Relaxed structures: Pn-3m Cu2O(110) on P-43n Ag3PO4(110)

2 cells of Cu2O(110) on 1 of Ag3PO4(110), with [1-10] along [001]; the film is strained by −0.2% and −0.2% in the plane and +0.5% along its normal. The learned potential PET-MAD placed the film on the substrate, for up to three pairs of terminations. DFT then relaxed up to 6 Å on each side of the interface, with the rest of the substrate held and the rest of the film rigid, and the same atoms of each slab alone.

The interface (36 Ag, 64 Cu, 80 O and 12 P atoms), relaxed in r2SCAN+rVV10:
192
Lattice="5.9819 0 0 0 8.4597 0 0 0 61.44" pbc="T T F"
Ag 5.541 6.856 6.707
O 1.556 8.362 6.925
O 4.981 4.511 6.993
Ag 3.026 3.537 7.368
Ag 5.742 1.019 7.484
O 3.6 1.22 7.707
O 0.921 3.062 7.89
O 3.572 7.17 7.935
P 2.695 8.443 7.957
P 5.959 4.258 8.157
O 0.85 5.512 8.414
O 2.064 0.127 9.394
Ag 3.128 5.499 9.365
O 5.114 3.979 9.451
Ag 5.921 7.225 9.484
Ag 4.878 1.975 10.193
Ag 1.935 2.198 10.168
O 2.109 4.237 11.118
O 5.065 8.457 11.136
Ag 2.924 7.513 11.333
Ag 5.949 5.133 11.405
P 0 0 12.403
O 0.893 1.264 12.403
O 3.885 2.966 12.403
P 2.991 4.23 12.403
O 3.885 5.494 12.403
O 0.893 7.196 12.403
Ag 2.991 1.058 13.46
Ag 0 3.172 13.46
O 5.088 0 13.666
O 2.097 4.23 13.666
Ag 1.496 6.345 14.518
Ag 4.486 6.345 14.518
O 2.097 0 15.369
O 5.088 4.23 15.369
Ag 0 1.058 15.575
Ag 2.991 3.172 15.575
P 2.991 0 16.632
O 3.885 1.264 16.632
O 0.893 2.966 16.632
P 0 4.23 16.632
O 0.893 5.494 16.632
O 3.885 7.196 16.632
Ag 2.991 5.287 17.69
Ag 0 7.402 17.69
O 2.097 0 17.896
O 5.088 4.23 17.896
Ag 1.496 2.115 18.747
Ag 4.486 2.115 18.747
O 5.088 0 19.599
O 2.097 4.23 19.599
Ag 0 5.287 19.805
Ag 2.991 7.402 19.805
P 0 0 20.862
O 0.893 1.264 20.862
O 3.885 2.966 20.862
P 2.991 4.23 20.862
O 3.885 5.494 20.862
O 0.893 7.196 20.862
Ag 2.991 1.058 21.92
Ag 0 3.172 21.92
O 5.088 0 22.126
O 2.097 4.23 22.126
Ag 1.496 6.345 22.977
Ag 4.486 6.345 22.977
O 2.097 0 23.828
O 5.088 4.23 23.828
Ag 0 1.058 24.035
Ag 2.991 3.172 24.035
P 2.991 0 25.092
O 3.885 1.264 25.092
O 0.893 2.966 25.092
P 0 4.23 25.092
O 0.893 5.494 25.092
O 3.885 7.196 25.092
Ag 0.031 7.458 26.076
Ag 3.008 5.42 26.254
O 2.093 0.021 26.352
O 5.089 4.207 26.361
Ag 1.067 2.093 27.246
Ag 4.083 2.063 27.19
O 1.98 4.304 27.954
O 4.897 8.276 27.973
Ag 5.739 5.428 28.133
Ag 2.699 7.502 28.418
O 3.777 2.991 29.179
O 0.601 1.192 29.289
P 2.752 4.141 29.269
P 5.676 8.405 29.296
O 0.589 7.128 29.469
O 3.547 5.473 29.557
O 1.792 3.891 30.444
Ag 5.538 3.537 30.451
O 4.648 8.432 30.458
Cu 3.93 6.01 31.288
Ag 1.607 1.733 31.377
Ag 0.946 6.105 31.438
Cu 4.366 1.282 31.706
O 4.117 2.532 33.021
O 4.121 6.677 32.989
O 1.141 0.345 33.064
Cu 2.602 3.574 33.142
Cu 5.628 3.565 33.106
O 1.113 4.63 33.121
Cu 2.615 7.735 33.077
Cu 5.627 7.747 33.148
Cu 4.128 1.47 34.527
Cu 4.09 5.641 34.507
Cu 1.143 1.396 34.558
Cu 1.093 5.661 34.612
O 4.106 0.411 36.025
O 1.112 2.489 36.036
Cu 2.606 3.558 36.044
Cu 5.6 3.557 36.048
O 4.104 4.622 36.037
Cu 5.598 7.809 36.049
O 1.116 6.76 36.075
Cu 2.616 7.807 36.054
Cu 1.113 1.442 37.54
Cu 4.104 1.442 37.538
Cu 1.113 5.672 37.54
Cu 4.104 5.671 37.538
O 1.112 0.391 39.046
O 4.102 2.491 39.045
Cu 2.606 3.555 39.045
Cu 5.597 3.557 39.044
O 1.112 4.621 39.046
O 4.102 6.721 39.045
Cu 2.606 7.785 39.045
Cu 5.597 7.787 39.044
Cu 1.113 1.442 40.551
Cu 4.104 1.442 40.552
Cu 1.113 5.671 40.551
Cu 4.104 5.672 40.552
O 4.103 0.391 42.058
O 1.111 2.491 42.058
Cu 2.606 3.557 42.057
Cu 5.597 3.555 42.058
O 4.103 4.621 42.058
O 1.111 6.721 42.058
Cu 2.606 7.787 42.057
Cu 5.597 7.785 42.058
Cu 1.113 1.442 43.565
Cu 4.104 1.442 43.564
Cu 1.113 5.672 43.565
Cu 4.104 5.671 43.564
O 1.112 0.391 45.071
O 4.102 2.491 45.071
Cu 2.606 3.555 45.071
Cu 5.597 3.557 45.07
O 1.112 4.621 45.071
O 4.102 6.721 45.071
Cu 2.606 7.785 45.071
Cu 5.597 7.787 45.07
Cu 1.113 1.442 46.577
Cu 4.104 1.442 46.578
Cu 1.113 5.671 46.577
Cu 4.104 5.672 46.578
O 4.103 0.391 48.084
O 1.111 2.491 48.084
Cu 2.606 3.557 48.083
Cu 5.597 3.555 48.084
O 4.103 4.621 48.084
O 1.111 6.721 48.084
Cu 2.606 7.787 48.083
Cu 5.597 7.785 48.084
Cu 1.113 1.442 49.591
Cu 4.104 1.442 49.59
Cu 1.113 5.672 49.591
Cu 4.104 5.671 49.59
O 1.11 0.356 51.052
O 4.101 2.441 51.118
Cu 2.596 3.5 51.082
Cu 5.609 3.495 51.078
O 1.11 4.586 51.052
O 4.101 6.671 51.118
Cu 2.596 7.73 51.082
Cu 5.609 7.725 51.078
Cu 1.112 1.573 52.443
Cu 1.112 5.803 52.443
Cu 4.099 1.355 52.623
Cu 4.099 5.585 52.623
Cu 2.692 3.369 53.943
Cu 5.495 3.368 53.941
Cu 2.692 7.598 53.943
Cu 5.495 7.598 53.941
O 4.093 0.264 54.076
O 1.103 2.442 54.11
O 4.093 4.493 54.076
O 1.103 6.672 54.11
Cu 1.101 0.678 54.765
Cu 1.101 4.908 54.765

The strained slab of Pn-3m Cu2O(110) alone (64 Cu and 32 O atoms), relaxed in r2SCAN+rVV10:
96
Lattice="5.9819 0 0 0 8.4597 0 0 0 35.84" pbc="T T F"
Cu 5.593 1.479 6.904
Cu 2.604 5.71 6.904
O 1.114 0.401 7.146
O 1.101 4.63 7.144
O 4.092 2.558 7.157
O 4.106 6.788 7.156
Cu 2.442 3.349 7.382
Cu 5.434 3.84 7.385
Cu 5.756 7.578 7.383
Cu 2.764 8.071 7.386
Cu 1.26 1.366 8.756
Cu 3.948 1.583 8.762
Cu 0.956 5.594 8.756
Cu 4.252 5.814 8.761
O 4.106 0.433 10.218
O 1.103 2.507 10.22
Cu 2.601 3.583 10.214
Cu 5.592 3.589 10.213
O 4.094 4.664 10.218
O 1.115 6.736 10.219
Cu 2.608 7.816 10.212
Cu 5.6 7.813 10.214
Cu 1.11 1.47 11.722
Cu 4.101 1.47 11.721
Cu 1.11 5.7 11.722
Cu 4.101 5.699 11.721
O 1.108 0.419 13.228
O 4.098 2.519 13.227
Cu 2.602 3.583 13.228
Cu 5.593 3.585 13.227
O 1.108 4.649 13.228
O 4.098 6.749 13.227
Cu 2.602 7.813 13.228
Cu 5.593 7.815 13.227
Cu 1.11 1.47 14.733
Cu 4.101 1.47 14.735
Cu 1.11 5.699 14.733
Cu 4.101 5.7 14.735
O 4.099 0.419 16.241
O 1.107 2.519 16.24
Cu 2.602 3.585 16.24
Cu 5.593 3.583 16.241
O 4.099 4.649 16.241
O 1.107 6.749 16.24
Cu 2.602 7.815 16.24
Cu 5.593 7.813 16.241
Cu 1.11 1.47 17.748
Cu 4.101 1.47 17.746
Cu 1.11 5.7 17.748
Cu 4.101 5.699 17.746
O 1.108 0.419 19.254
O 4.098 2.519 19.253
Cu 2.602 3.583 19.253
Cu 5.593 3.585 19.253
O 1.108 4.649 19.254
O 4.098 6.749 19.253
Cu 2.602 7.813 19.253
Cu 5.593 7.815 19.253
Cu 1.11 1.47 20.759
Cu 4.101 1.47 20.76
Cu 1.11 5.699 20.759
Cu 4.101 5.7 20.76
O 4.099 0.419 22.266
O 1.107 2.519 22.266
Cu 2.602 3.585 22.265
Cu 5.593 3.583 22.266
O 4.099 4.649 22.266
O 1.107 6.749 22.266
Cu 2.602 7.815 22.265
Cu 5.593 7.813 22.266
Cu 1.11 1.47 23.773
Cu 4.101 1.47 23.772
Cu 1.11 5.7 23.773
Cu 4.101 5.699 23.772
O 1.107 0.384 25.235
O 1.107 4.614 25.235
O 4.098 2.469 25.301
Cu 2.592 3.529 25.264
Cu 5.606 3.523 25.26
O 4.098 6.699 25.301
Cu 2.592 7.758 25.264
Cu 5.606 7.753 25.26
Cu 1.108 1.601 26.625
Cu 1.108 5.831 26.625
Cu 4.096 1.383 26.805
Cu 4.096 5.613 26.805
Cu 2.689 3.397 28.125
Cu 5.491 3.396 28.123
Cu 2.689 7.627 28.125
Cu 5.491 7.626 28.123
O 4.09 0.292 28.259
O 1.1 2.471 28.292
O 4.09 4.522 28.259
O 1.1 6.7 28.292
Cu 1.098 0.706 28.947
Cu 1.098 4.936 28.947
